Relaxed structures: P21/m HfS3(001) on F-43m GaSb(110)

3 cells of HfS3(001) on 2 of GaSb(110), with [1-10] along [001]; the film is strained by −1.8% and −2.1% in the plane and +1.5% along its normal. The learned potential PET-MAD placed the film on the substrate, for up to three pairs of terminations. DFT then relaxed up to 6 Å on each side of the interface, with the rest of the substrate held and the rest of the film rigid, and the same atoms of each slab alone.

The strained slab of P21/m HfS3(001) alone (18 Hf and 54 S atoms), relaxed in r2SCAN+rVV10:
72
Lattice="0 6.1097 0 -8.6404 0 0 0 0 38.4" pbc="T T F"
S -5.554 0.087 7.174
S -0.994 0.425 7.167
S -8.434 2.124 7.174
S -3.874 2.462 7.166
S -2.674 4.16 7.173
S -6.754 4.498 7.166
Hf -7.596 0.253 8.741
Hf -1.836 2.29 8.741
Hf -4.716 4.327 8.741
S -3.276 0.253 9.67
S -6.156 2.289 9.67
S -0.396 4.326 9.67
S -0.396 1.271 10.62
S -3.276 3.308 10.62
S -6.156 5.345 10.62
Hf -4.715 1.27 11.547
Hf -7.596 3.307 11.547
Hf -1.835 5.343 11.547
S -2.671 1.102 13.115
S -6.758 1.453 13.128
S -5.551 3.138 13.115
S -0.998 3.49 13.128
S -8.431 5.175 13.115
S -3.878 5.526 13.128
S -0.469 1.163 16.216
S -4.547 1.511 16.235
S -3.349 3.2 16.216
S -7.427 3.548 16.235
S -6.229 5.236 16.216
S -1.667 5.584 16.235
Hf -2.502 1.345 17.8
Hf -5.382 3.381 17.8
Hf -8.262 5.418 17.8
S -6.823 1.345 18.725
S -1.063 3.382 18.725
S -3.943 5.419 18.725
S -1.06 0.328 19.674
S -3.94 2.365 19.674
S -6.821 4.402 19.674
Hf -5.382 0.328 20.6
Hf -8.262 2.365 20.6
Hf -2.502 4.401 20.6
S -3.337 0.16 22.168
S -7.424 0.511 22.181
S -6.218 2.196 22.168
S -1.664 2.548 22.181
S -0.457 4.233 22.168
S -4.544 4.584 22.181
S -1.135 0.221 25.269
S -5.213 0.569 25.288
S -4.015 2.258 25.269
S -8.093 2.606 25.288
S -6.895 4.294 25.269
S -2.333 4.642 25.288
Hf -3.168 0.403 26.853
Hf -6.048 2.439 26.853
Hf -0.288 4.476 26.853
S -7.488 0.402 27.77
S -1.728 2.439 27.77
S -4.608 4.475 27.77
S -4.608 1.422 28.717
S -7.488 3.459 28.717
S -1.727 5.495 28.717
Hf -0.288 1.421 29.639
Hf -3.168 3.458 29.639
Hf -6.048 5.494 29.639
S -6.888 1.256 31.202
S -2.324 1.596 31.22
S -1.127 3.293 31.202
S -5.204 3.633 31.22
S -4.008 5.329 31.202
S -8.084 5.67 31.22
